Relaxed structures from a DFT study of the etch step (*Br)2(*O)3AlBr → the surface without it + AlBr3(g) (AlBr3 leaving; once the site has reacted with 3 HBr) on bare α-Al2O3(0001)

They can include metastable forms, forms that only their symmetry keeps from distorting, and reference structures, such as a clean host or a free molecule. Many lattices were held, and may come from another functional. Learned potentials proposed many of the starting structures, and made any amorphous part.

A slab (56 Al, 1 Br, 1 H and 84 O atoms), relaxed in r2SCAN+rVV10 with the first 35 atoms held:
142
Lattice="12.5758 0 0 -6.2879 10.891 0 0 0 22.5" pbc="T T F"
Al 0.001 0 6
Al 8.085 1.556 6
Al 3.594 3.112 6
Al -0.897 4.668 6
Al 7.187 6.224 6
Al 2.696 7.78 6
Al -1.796 9.335 6
O 11.002 0.59 6.137
O 1.299 1.069 6.137
O 3.871 1.453 6.137
O 6.511 2.146 6.137
O 9.383 2.625 6.137
O -0.621 3.009 6.137
O 2.019 3.702 6.137
O 4.892 4.181 6.137
O 7.464 4.565 6.137
O -2.472 5.258 6.137
O 0.401 5.737 6.137
O 2.972 6.121 6.137
O 5.612 6.814 6.137
O -4.091 7.293 6.137
O -1.519 7.677 6.137
O 1.121 8.369 6.137
O 3.994 8.848 6.137
O 6.565 9.233 6.137
O -3.37 9.925 6.137
O -0.498 10.404 6.137
O 2.074 10.789 6.137
Al 5.391 1.038 7.002
Al 0.899 2.594 7.002
Al 8.984 4.149 7.002
Al 4.492 5.705 7.002
Al 0.001 7.261 7.002
Al -4.491 8.817 7.002
Al 3.594 10.373 7.002
Al 2.694 0.521 7.283
Al 10.78 2.072 7.282
Al 6.289 3.63 7.28
Al 1.799 5.183 7.278
Al -2.697 6.743 7.282
Al 5.393 8.299 7.281
Al 0.899 9.857 7.281
O 4.276 0.066 8.277
O 6.789 0.561 8.279
O 9.59 0.93 8.279
O -0.219 1.623 8.281
O 2.297 2.119 8.276
O 5.103 2.492 8.278
O 7.87 3.175 8.28
O 10.381 3.668 8.278
O 0.609 4.049 8.278
O 3.382 4.736 8.273
O 5.896 5.23 8.278
O 8.699 5.599 8.279
O -1.108 6.284 8.283
O 1.401 6.787 8.286
O 4.21 7.158 8.275
O 6.977 7.839 8.278
O -3.081 8.336 8.287
O -0.289 8.709 8.285
O 2.474 9.396 8.285
O 4.991 9.894 8.279
O -4.777 10.26 8.272
Al 8.082 1.556 9.177
Al 3.592 3.115 9.17
Al -0.903 4.654 9.158
Al 7.194 6.224 9.177
Al 2.708 7.783 9.172
Al -1.796 9.348 9.18
Al -6.285 10.888 9.172
Al 5.383 1.046 9.584
Al 0.897 2.579 9.61
Al 8.976 4.143 9.585
Al 4.511 5.705 9.571
Al -0.001 7.26 9.552
Al -4.492 8.816 9.584
Al 3.592 10.378 9.586
O 1.111 0.943 10.437
O 2.192 3.61 10.447
O 2.993 6.341 10.448
O 8.364 0.106 10.477
O 11.173 0.48 10.469
O 3.869 1.67 10.464
O 6.682 2.039 10.472
O 9.201 2.529 10.479
O -0.604 3.243 10.487
O 4.698 4.094 10.475
O 7.469 4.774 10.474
O -2.299 5.145 10.463
O 0.225 5.637 10.491
O 5.789 6.703 10.474
O 8.303 7.193 10.475
O -1.48 7.863 10.509
O 1.268 8.239 10.507
O 3.795 8.751 10.474
O 6.571 9.432 10.471
O -3.192 9.808 10.475
O -0.691 10.314 10.467
Al 1.847 5.195 11.36
Al 2.668 0.542 11.472
Al 10.801 2.067 11.494
Al 6.274 3.629 11.472
Al -2.706 6.735 11.484
Al 5.391 8.302 11.473
Al 0.888 9.879 11.483
Al 0.001 0.017 11.745
Al -0.935 4.645 11.72
Al 8.087 1.565 11.755
Al 3.552 3.099 11.757
Al 7.182 6.221 11.756
Al 2.693 7.78 11.765
Al -1.814 9.362 11.763
Al -0.019 7.293 12.514
O 6.954 0.468 12.619
O 9.603 1.14 12.624
O -0.375 1.544 12.583
O 2.412 2.014 12.57
O 5.088 2.707 12.617
O 7.674 3.083 12.623
O -2.023 3.559 12.626
O 3.161 4.647 12.596
O 6.06 5.114 12.62
O 8.705 5.801 12.621
O -1.28 6.163 12.608
O 1.546 6.622 12.583
O 4.207 7.352 12.617
O 6.785 7.745 12.62
O -2.921 8.226 12.617
O -0.287 8.955 12.615
O 2.29 9.303 12.623
O 5.165 9.784 12.608
O -4.775 10.476 12.62
O -2.213 10.883 12.618
O 0.624 4.182 12.7
Al 5.377 1.053 12.794
Al 8.976 4.142 12.797
Al 4.483 5.692 12.769
Al -4.497 8.819 12.781
Al 3.592 10.373 12.785
Al 0.911 2.431 13.303
H 0.781 4.763 13.463
Br 0.911 2.698 15.567

A slab (56 Al, 2 Br, 2 H and 84 O atoms), relaxed in r2SCAN+rVV10 with the first 35 atoms held:
144
Lattice="12.5758 0 0 -6.2879 10.891 0 0 0 22.5" pbc="T T F"
Al 0.001 0 6
Al 8.085 1.556 6
Al 3.594 3.112 6
Al -0.897 4.668 6
Al 7.187 6.224 6
Al 2.696 7.78 6
Al -1.796 9.335 6
O 11.002 0.59 6.137
O 1.299 1.069 6.137
O 3.871 1.453 6.137
O 6.511 2.146 6.137
O 9.383 2.625 6.137
O -0.621 3.009 6.137
O 2.019 3.702 6.137
O 4.892 4.181 6.137
O 7.464 4.565 6.137
O -2.472 5.258 6.137
O 0.401 5.737 6.137
O 2.972 6.121 6.137
O 5.612 6.814 6.137
O -4.091 7.293 6.137
O -1.519 7.677 6.137
O 1.121 8.369 6.137
O 3.994 8.848 6.137
O 6.565 9.233 6.137
O -3.37 9.925 6.137
O -0.498 10.404 6.137
O 2.074 10.789 6.137
Al 5.391 1.038 7.002
Al 0.899 2.594 7.002
Al 8.984 4.149 7.002
Al 4.492 5.705 7.002
Al 0.001 7.261 7.002
Al -4.491 8.817 7.002
Al 3.594 10.373 7.002
Al 2.697 0.52 7.282
Al 10.78 2.074 7.28
Al 6.288 3.631 7.281
Al 1.798 5.184 7.278
Al -2.695 6.744 7.283
Al 5.392 8.296 7.28
Al 0.897 9.855 7.281
O 4.278 0.062 8.278
O 6.791 0.557 8.28
O 9.592 0.932 8.283
O -0.218 1.622 8.282
O 2.297 2.113 8.275
O 5.105 2.483 8.272
O 7.869 3.177 8.279
O 10.381 3.668 8.282
O 0.606 4.045 8.278
O 3.382 4.735 8.268
O 5.898 5.233 8.275
O 8.698 5.6 8.283
O -1.111 6.284 8.287
O 1.396 6.784 8.281
O 4.211 7.164 8.272
O 6.977 7.844 8.278
O -3.085 8.337 8.284
O -0.289 8.709 8.283
O 2.479 9.4 8.284
O 4.991 9.898 8.28
O -4.774 10.264 8.274
Al 8.075 1.557 9.173
Al 3.598 3.114 9.161
Al -0.902 4.659 9.166
Al 7.189 6.23 9.179
Al 2.702 7.784 9.165
Al -1.797 9.34 9.178
Al -6.279 10.888 9.158
Al 5.382 1.04 9.587
Al 0.904 2.58 9.607
Al 8.971 4.157 9.581
Al 4.512 5.702 9.58
Al -0.002 7.259 9.573
Al -4.487 8.815 9.589
Al 3.596 10.376 9.582
O 2.192 3.599 10.428
O 4.713 4.07 10.438
O 2.985 6.358 10.421
O 8.376 0.104 10.487
O 11.184 0.496 10.472
O 1.098 0.954 10.463
O 3.863 1.66 10.465
O 6.688 2.03 10.472
O 9.193 2.531 10.464
O -0.601 3.229 10.493
O 7.466 4.774 10.48
O -2.293 5.137 10.476
O 0.225 5.613 10.488
O 5.793 6.708 10.47
O 8.302 7.192 10.478
O -1.498 7.868 10.495
O 1.284 8.248 10.486
O 3.805 8.763 10.488
O 6.567 9.436 10.463
O -3.192 9.811 10.476
O -0.686 10.307 10.471
Al 1.857 5.193 11.323
Al 10.768 2.096 11.401
Al 2.676 0.543 11.492
Al 6.265 3.632 11.469
Al -2.7 6.732 11.48
Al 5.39 8.293 11.479
Al 0.886 9.861 11.475
Al 3.558 3.094 11.738
Al -6.259 10.887 11.714
Al 8.086 1.558 11.758
Al -0.902 4.632 11.752
Al 7.171 6.22 11.762
Al 2.691 7.763 11.753
Al -1.814 9.35 11.757
O 3.184 4.67 12.48
O 6.962 0.457 12.624
O 9.645 1.133 12.603
O -0.328 1.6 12.615
O 2.425 2.013 12.591
O 5.093 2.702 12.605
O 7.68 3.08 12.618
O -2.029 3.538 12.612
O 6.039 5.119 12.626
O 8.702 5.802 12.624
O -1.277 6.157 12.625
O 1.543 6.613 12.575
O 4.205 7.344 12.623
O 6.784 7.752 12.624
O -2.917 8.22 12.625
O -0.288 8.939 12.62
O 2.277 9.281 12.626
O 5.173 9.813 12.606
O -4.77 10.467 12.611
O -2.201 10.873 12.622
Al -0.014 7.281 12.688
Al 5.383 1.05 12.81
Al 8.977 4.145 12.795
O 0.619 4.159 12.765
Al -4.49 8.814 12.815
Al 3.577 10.348 12.753
Al 4.465 5.686 12.901
H 11.766 1.395 13.447
H 0.881 4.793 13.466
Al 1.16 2.552 13.642
Br 2.304 3.993 15.311
Br 0.124 1.364 15.455

A slab (56 Al, 2 Br, 2 H and 84 O atoms), relaxed in r2SCAN+rVV10 with the first 35 atoms held:
144
Lattice="12.5758 0 0 -6.2879 10.891 0 0 0 22.5" pbc="T T F"
Al 0.001 0 6
Al 8.085 1.556 6
Al 3.594 3.112 6
Al -0.897 4.668 6
Al 7.187 6.224 6
Al 2.696 7.78 6
Al -1.796 9.335 6
O 11.002 0.59 6.137
O 1.299 1.069 6.137
O 3.871 1.453 6.137
O 6.511 2.146 6.137
O 9.383 2.625 6.137
O -0.621 3.009 6.137
O 2.019 3.702 6.137
O 4.892 4.181 6.137
O 7.464 4.565 6.137
O -2.472 5.258 6.137
O 0.401 5.737 6.137
O 2.972 6.121 6.137
O 5.612 6.814 6.137
O -4.091 7.293 6.137
O -1.519 7.677 6.137
O 1.121 8.369 6.137
O 3.994 8.848 6.137
O 6.565 9.233 6.137
O -3.37 9.925 6.137
O -0.498 10.404 6.137
O 2.074 10.789 6.137
Al 5.391 1.038 7.002
Al 0.899 2.594 7.002
Al 8.984 4.149 7.002
Al 4.492 5.705 7.002
Al 0.001 7.261 7.002
Al -4.491 8.817 7.002
Al 3.594 10.373 7.002
Al 2.699 0.52 7.282
Al 10.779 2.074 7.279
Al 6.286 3.634 7.281
Al 1.802 5.185 7.279
Al -2.697 6.745 7.281
Al 5.392 8.293 7.282
Al 0.896 9.854 7.281
O 4.278 0.061 8.276
O 6.793 0.554 8.282
O 9.592 0.931 8.288
O -0.219 1.621 8.289
O 2.293 2.112 8.281
O 5.107 2.48 8.269
O 7.87 3.175 8.274
O 10.385 3.665 8.284
O 0.604 4.041 8.282
O 3.379 4.733 8.265
O 5.898 5.231 8.271
O 8.699 5.6 8.279
O -1.112 6.284 8.285
O 1.392 6.784 8.279
O 4.208 7.168 8.271
O 6.982 7.849 8.271
O -3.082 8.339 8.283
O -0.289 8.708 8.282
O 2.477 9.399 8.286
O 4.991 9.902 8.283
O -4.772 10.27 8.278
Al 8.069 1.559 9.173
Al 3.603 3.116 9.165
Al -0.902 4.663 9.157
Al 7.185 6.233 9.182
Al 2.699 7.78 9.172
Al -1.795 9.342 9.177
Al -6.277 10.885 9.156
Al 5.382 1.044 9.589
Al 0.912 2.584 9.603
Al 8.961 4.164 9.575
Al 4.518 5.703 9.605
Al -0.001 7.255 9.568
Al -4.489 8.808 9.588
Al 3.592 10.37 9.57
O 2.191 3.604 10.439
O 4.703 4.06 10.429
O 2.977 6.358 10.408
O 5.812 6.72 10.435
O 8.387 0.098 10.501
O 11.181 0.497 10.49
O 1.084 0.963 10.491
O 3.865 1.66 10.459
O 6.69 2.029 10.475
O 9.185 2.532 10.454
O -0.594 3.212 10.516
O 7.469 4.772 10.471
O -2.292 5.131 10.469
O 0.226 5.607 10.49
O 8.308 7.193 10.472
O -1.495 7.863 10.5
O 1.272 8.235 10.493
O 3.8 8.777 10.494
O 6.565 9.436 10.463
O -3.196 9.813 10.477
O -0.688 10.306 10.469
Al 1.898 5.201 11.339
Al 10.732 2.102 11.361
Al 2.692 0.545 11.473
Al 6.254 3.659 11.49
Al -2.719 6.736 11.478
Al 5.375 8.246 11.496
Al 0.883 9.848 11.477
Al 3.589 3.142 11.748
Al -0.918 4.649 11.728
Al 6.31 10.841 11.707
Al 8.072 1.562 11.762
Al 7.139 6.208 11.771
Al 2.708 7.728 11.778
Al -1.818 9.353 11.758
O 3.191 4.678 12.546
O 6.966 0.449 12.627
O 9.656 1.129 12.597
O 2.445 2.024 12.564
O 5.101 2.69 12.61
O 7.687 3.079 12.624
O -2.024 3.53 12.604
O 5.994 5.124 12.574
O 8.696 5.802 12.615
O -1.286 6.155 12.62
O 1.527 6.598 12.585
Al -0.025 7.288 12.626
O 4.22 7.295 12.574
O 6.79 7.755 12.617
O -2.918 8.223 12.624
O -0.299 8.946 12.622
O 2.259 9.256 12.622
O 5.168 9.803 12.617
Al 3.559 10.324 12.642
O -4.772 10.477 12.627
O -2.206 10.876 12.621
O -0.35 1.545 12.725
Al 5.389 1.042 12.812
O 0.622 4.181 12.755
Al 8.976 4.15 12.805
Al -4.491 8.814 12.814
Al 4.471 5.686 13.248
Al 1.052 2.522 13.384
H 0.869 4.839 13.43
H 11.595 1.405 13.452
Br 4.371 5.633 15.531
Br 0.828 2.543 15.622

A slab (56 Al, 2 Br, 2 H and 84 O atoms), relaxed in r2SCAN+rVV10 with the first 35 atoms held:
144
Lattice="12.5758 0 0 -6.2879 10.891 0 0 0 22.5" pbc="T T F"
Al 0.001 0 6
Al 8.085 1.556 6
Al 3.594 3.112 6
Al -0.897 4.668 6
Al 7.187 6.224 6
Al 2.696 7.78 6
Al -1.796 9.335 6
O 11.002 0.59 6.137
O 1.299 1.069 6.137
O 3.871 1.453 6.137
O 6.511 2.146 6.137
O 9.383 2.625 6.137
O -0.621 3.009 6.137
O 2.019 3.702 6.137
O 4.892 4.181 6.137
O 7.464 4.565 6.137
O -2.472 5.258 6.137
O 0.401 5.737 6.137
O 2.972 6.121 6.137
O 5.612 6.814 6.137
O -4.091 7.293 6.137
O -1.519 7.677 6.137
O 1.121 8.369 6.137
O 3.994 8.848 6.137
O 6.565 9.233 6.137
O -3.37 9.925 6.137
O -0.498 10.404 6.137
O 2.074 10.789 6.137
Al 5.391 1.038 7.002
Al 0.899 2.594 7.002
Al 8.984 4.149 7.002
Al 4.492 5.705 7.002
Al 0.001 7.261 7.002
Al -4.491 8.817 7.002
Al 3.594 10.373 7.002
Al 2.699 0.527 7.28
Al 10.779 2.077 7.284
Al 6.287 3.628 7.284
Al 1.797 5.185 7.282
Al -2.692 6.737 7.281
Al 5.385 8.297 7.279
Al 0.901 9.855 7.283
O 4.265 0.047 8.294
O 6.787 0.558 8.282
O 9.598 0.929 8.283
O -0.218 1.626 8.275
O 2.297 2.111 8.276
O 5.099 2.482 8.277
O 7.87 3.179 8.283
O 10.375 3.678 8.274
O 0.61 4.045 8.271
O 3.382 4.733 8.272
O 5.889 5.224 8.273
O 8.688 5.619 8.298
O -1.113 6.289 8.273
O 1.403 6.787 8.279
O 4.209 7.158 8.273
O 6.977 7.839 8.284
O -3.088 8.347 8.283
O -0.279 8.71 8.275
O 2.489 9.4 8.28
O 5.013 9.89 8.297
O -4.786 10.262 8.273
Al 0.002 0.03 9.169
Al 8.086 1.558 9.181
Al 3.591 3.115 9.177
Al -0.898 4.664 9.157
Al 7.158 6.21 9.192
Al 2.705 7.782 9.173
Al -1.768 9.319 9.186
Al -4.492 8.823 9.481
Al 5.386 1.039 9.589
Al 0.895 2.594 9.621
Al 8.981 4.149 9.597
Al 4.49 5.694 9.585
Al 0.011 7.255 9.585
Al 3.594 10.37 9.597
O 1.107 0.939 10.446
O 2.204 3.601 10.438
O 8.364 0.104 10.475
O 11.194 0.473 10.468
O 3.865 1.664 10.462
O 6.681 2.036 10.472
O 9.201 2.527 10.482
O -0.625 3.231 10.46
O 4.697 4.078 10.472
O 7.465 4.792 10.479
O -2.295 5.157 10.467
O 0.221 5.623 10.456
O 2.977 6.336 10.454
O 5.781 6.687 10.464
O 8.303 7.287 10.543
O -1.496 7.883 10.465
O 1.298 8.261 10.477
O 3.815 8.744 10.479
O -3.28 9.782 10.539
O -0.709 10.3 10.477
O 6.66 9.398 10.562
Al 1.819 5.178 11.384
Al 2.692 0.592 11.452
Al 10.812 2.084 11.517
Al 6.256 3.615 11.479
Al -2.656 6.72 11.512
Al 5.367 8.271 11.521
Al 0.897 9.859 11.48
Al -0.906 4.632 11.715
Al 12.534 0.058 11.755
Al 8.086 1.557 11.756
Al 3.527 3.103 11.783
Al 7.154 6.183 11.802
Al 2.678 7.774 11.757
Al -1.793 9.332 11.791
Al -4.489 8.711 12.063
O 6.945 0.454 12.615
O 9.607 1.133 12.624
O -0.35 1.57 12.616
O 2.385 2.008 12.597
O 5.075 2.688 12.618
O 7.671 3.078 12.622
O -2.02 3.564 12.623
O 0.653 4.159 12.574
O 3.161 4.649 12.601
O 6.03 5.088 12.642
O 8.709 5.779 12.607
O -1.256 6.151 12.622
O 1.546 6.635 12.593
O 4.184 7.345 12.636
O 6.773 7.733 12.589
O -2.92 8.208 12.578
O -0.27 8.923 12.636
O 2.293 9.301 12.628
O 5.159 9.795 12.606
O -4.76 10.402 12.585
O -2.218 10.876 12.603
Al 5.37 1.04 12.83
Al 8.98 4.13 12.83
Al 4.465 5.691 12.843
Al -0.006 7.268 12.82
Al 3.59 10.37 12.846
H 0.746 4.642 13.433
Al 0.927 2.382 13.536
H -4.714 10.641 13.589
Br 1.254 0.613 15.288
Br 0.761 3.95 15.416

A slab (56 Al, 3 Br, 3 H and 84 O atoms), relaxed in r2SCAN+rVV10 with the first 35 atoms held:
146
Lattice="12.5758 0 0 -6.2879 10.891 0 0 0 22.5" pbc="T T F"
Al 0.001 0 6
Al 8.085 1.556 6
Al 3.594 3.112 6
Al -0.897 4.668 6
Al 7.187 6.224 6
Al 2.696 7.78 6
Al -1.796 9.335 6
O 11.002 0.59 6.137
O 1.299 1.069 6.137
O 3.871 1.453 6.137
O 6.511 2.146 6.137
O 9.383 2.625 6.137
O -0.621 3.009 6.137
O 2.019 3.702 6.137
O 4.892 4.181 6.137
O 7.464 4.565 6.137
O -2.472 5.258 6.137
O 0.401 5.737 6.137
O 2.972 6.121 6.137
O 5.612 6.814 6.137
O -4.091 7.293 6.137
O -1.519 7.677 6.137
O 1.121 8.369 6.137
O 3.994 8.848 6.137
O 6.565 9.233 6.137
O -3.37 9.925 6.137
O -0.498 10.404 6.137
O 2.074 10.789 6.137
Al 5.391 1.038 7.002
Al 0.899 2.594 7.002
Al 8.984 4.149 7.002
Al 4.492 5.705 7.002
Al 0.001 7.261 7.002
Al -4.491 8.817 7.002
Al 3.594 10.373 7.002
Al 2.701 0.528 7.281
Al 10.78 2.07 7.279
Al 6.278 3.633 7.288
Al 1.806 5.186 7.283
Al -2.691 6.745 7.279
Al 5.384 8.294 7.284
Al 0.898 9.851 7.281
O 4.262 0.044 8.291
O 6.778 0.545 8.273
O 9.585 0.953 8.303
O -0.225 1.633 8.277
O 2.294 2.112 8.274
O 5.103 2.476 8.266
O 7.883 3.17 8.29
O 10.381 3.683 8.283
O 0.612 4.041 8.267
O 3.388 4.733 8.264
O 5.918 5.223 8.29
O 8.693 5.617 8.309
O -1.13 6.274 8.291
O 1.391 6.787 8.275
O 4.215 7.16 8.269
O 6.981 7.849 8.28
O -3.087 8.349 8.276
O -0.287 8.704 8.274
O 2.485 9.406 8.281
O 5.008 9.9 8.291
O -4.788 10.267 8.27
Al -0.869 4.653 9.149
Al 0.001 0.031 9.164
Al 8.036 1.531 9.186
Al 3.599 3.119 9.181
Al 7.168 6.245 9.233
Al 2.707 7.776 9.178
Al -1.773 9.317 9.189
Al 8.98 4.156 9.496
Al -4.494 8.836 9.483
Al 5.367 1.038 9.6
Al 0.912 2.59 9.623
Al 4.503 5.69 9.63
Al 0.008 7.265 9.594
Al 3.586 10.36 9.6
O 1.095 0.938 10.44
O 3.851 1.664 10.447
O 2.195 3.616 10.425
O 4.701 4.047 10.444
O 2.96 6.351 10.416
O 8.367 0.136 10.48
O 11.186 0.476 10.453
O 6.683 2.022 10.458
O -0.622 3.236 10.485
O 7.546 4.745 10.545
O 0.211 5.613 10.453
O 5.818 6.685 10.458
O 8.305 7.316 10.531
O -1.507 7.875 10.471
O 1.291 8.267 10.477
O 3.813 8.748 10.472
O -3.281 9.795 10.534
O -0.713 10.293 10.473
O 9.23 2.652 10.593
O -2.357 5.096 10.567
O 6.656 9.409 10.57
Al 2.69 0.612 11.442
Al 1.88 5.195 11.392
Al 10.829 2.023 11.477
Al 0.889 9.85 11.485
Al 6.186 3.618 11.552
Al -2.688 6.75 11.563
Al 5.337 8.236 11.557
Al -0.841 4.675 11.704
Al 12.532 0.027 11.751
Al 8.039 1.548 11.804
Al 3.517 3.14 11.797
Al 2.698 7.752 11.773
Al -1.803 9.349 11.791
Al 7.08 6.195 11.912
Al 8.883 4.156 12.085
Al -4.499 8.722 12.059
O 6.917 0.438 12.636
O 9.605 1.129 12.611
O -0.376 1.55 12.602
O 2.342 2.033 12.552
O 5.036 2.661 12.635
O 7.641 3.084 12.593
O -2.053 3.59 12.639
O 0.67 4.162 12.63
O 3.185 4.69 12.559
O 5.928 5.097 12.615
O 8.692 5.789 12.58
O -1.25 6.157 12.625
O 1.522 6.636 12.587
O 4.186 7.291 12.599
O 6.764 7.772 12.616
O -2.93 8.238 12.592
O -0.286 8.935 12.643
O 2.285 9.3 12.62
O 5.141 9.797 12.608
O -4.763 10.416 12.598
O -2.235 10.886 12.601
Al -0.013 7.289 12.848
Al 5.349 1.032 12.909
Al 3.576 10.363 12.883
Al 4.422 5.691 13.311
H 0.76 4.69 13.446
Al 0.894 2.35 13.533
H -1.792 3.483 13.601
H -4.634 10.677 13.581
Br 1.608 0.807 15.287
Br -0.373 3.592 15.271
Br 4.256 5.652 15.574

A slab (56 Al, 3 Br, 3 H and 84 O atoms), relaxed in r2SCAN+rVV10 with the first 35 atoms held:
146
Lattice="12.5758 0 0 -6.2879 10.891 0 0 0 22.5" pbc="T T F"
Al 0.001 0 6
Al 8.085 1.556 6
Al 3.594 3.112 6
Al -0.897 4.668 6
Al 7.187 6.224 6
Al 2.696 7.78 6
Al -1.796 9.335 6
O 11.002 0.59 6.137
O 1.299 1.069 6.137
O 3.871 1.453 6.137
O 6.511 2.146 6.137
O 9.383 2.625 6.137
O -0.621 3.009 6.137
O 2.019 3.702 6.137
O 4.892 4.181 6.137
O 7.464 4.565 6.137
O -2.472 5.258 6.137
O 0.401 5.737 6.137
O 2.972 6.121 6.137
O 5.612 6.814 6.137
O -4.091 7.293 6.137
O -1.519 7.677 6.137
O 1.121 8.369 6.137
O 3.994 8.848 6.137
O 6.565 9.233 6.137
O -3.37 9.925 6.137
O -0.498 10.404 6.137
O 2.074 10.789 6.137
Al 5.391 1.038 7.002
Al 0.899 2.594 7.002
Al 8.984 4.149 7.002
Al 4.492 5.705 7.002
Al 0.001 7.261 7.002
Al -4.491 8.817 7.002
Al 3.594 10.373 7.002
Al 2.698 0.52 7.278
Al 10.776 2.078 7.287
Al 6.297 3.625 7.286
Al 1.787 5.187 7.276
Al -2.694 6.733 7.286
Al 5.389 8.301 7.28
Al 0.903 9.859 7.282
O 4.266 0.055 8.296
O 6.785 0.568 8.281
O 9.601 0.922 8.275
O -0.214 1.624 8.275
O 2.291 2.106 8.274
O 5.092 2.507 8.294
O 7.868 3.18 8.276
O 10.38 3.677 8.265
O 0.618 4.045 8.272
O 3.381 4.721 8.277
O 5.881 5.228 8.284
O 8.69 5.621 8.29
O -1.101 6.294 8.264
O 1.423 6.784 8.294
O 4.194 7.151 8.274
O 6.961 7.823 8.308
O -3.09 8.349 8.284
O -0.272 8.712 8.276
O 2.485 9.403 8.273
O 5.015 9.882 8.291
O -4.789 10.253 8.273
Al -0.001 0.024 9.168
Al 8.097 1.565 9.19
Al 3.56 3.094 9.163
Al -0.906 4.666 9.156
Al 7.183 6.192 9.234
Al 2.701 7.817 9.185
Al -1.764 9.321 9.188
Al 4.482 5.696 9.479
Al -4.495 8.811 9.489
Al 5.411 1.047 9.598
Al 0.876 2.585 9.625
Al 8.99 4.142 9.642
Al 0.005 7.259 9.585
Al 3.597 10.382 9.607
O 1.124 0.931 10.441
O 3.872 1.687 10.448
O 9.216 2.494 10.445
O -2.269 5.173 10.434
O 0.218 5.624 10.441
O 8.363 0.1 10.471
O 11.209 0.468 10.458
O 6.687 2.05 10.475
O -0.62 3.237 10.454
O 2.204 3.597 10.456
O 7.47 4.805 10.465
O 3.03 6.265 10.519
O 5.678 6.637 10.534
O 8.291 7.274 10.546
O -1.491 7.889 10.464
O 1.317 8.239 10.487
O 3.808 8.744 10.466
O -3.28 9.783 10.543
O -0.701 10.302 10.472
O 4.669 4.187 10.597
O 6.661 9.391 10.573
Al 1.741 5.174 11.346
Al 2.702 0.574 11.448
Al 10.795 2.106 11.536
Al -2.654 6.683 11.545
Al 0.916 9.876 11.484
Al 6.363 3.606 11.568
Al 5.375 8.291 11.567
Al 12.529 0.067 11.748
Al -0.969 4.613 11.725
Al 8.124 1.586 11.777
Al 3.569 3.045 11.765
Al 2.69 7.786 11.795
Al -1.777 9.323 11.787
Al 7.257 6.129 11.919
Al 4.576 5.722 12.058
Al -4.477 8.707 12.073
O 6.972 0.458 12.615
O 9.634 1.112 12.62
O -0.327 1.592 12.583
O 2.411 1.998 12.589
O 5.095 2.667 12.619
O 7.755 3.098 12.608
O 10.515 3.56 12.594
O 0.623 4.154 12.604
O 3.207 4.661 12.612
O 6.051 5.071 12.631
O 8.793 5.704 12.615
O -1.224 6.152 12.62
O 1.55 6.608 12.583
O 4.198 7.32 12.59
O 6.798 7.719 12.589
O -2.907 8.203 12.575
O -0.251 8.929 12.632
O 2.303 9.304 12.65
O 5.169 9.806 12.623
O -4.758 10.404 12.6
O -2.195 10.879 12.592
Al 0.009 7.275 12.828
Al 5.403 1.028 12.881
Al 3.6 10.366 12.915
Al 9.015 4.104 13.33
H 0.704 4.662 13.444
Al 0.957 2.366 13.521
H 2.908 4.631 13.568
H -4.765 10.643 13.592
Br 0.959 0.688 15.286
Br 1.7 4.032 15.267
Br 9.045 4.013 15.594
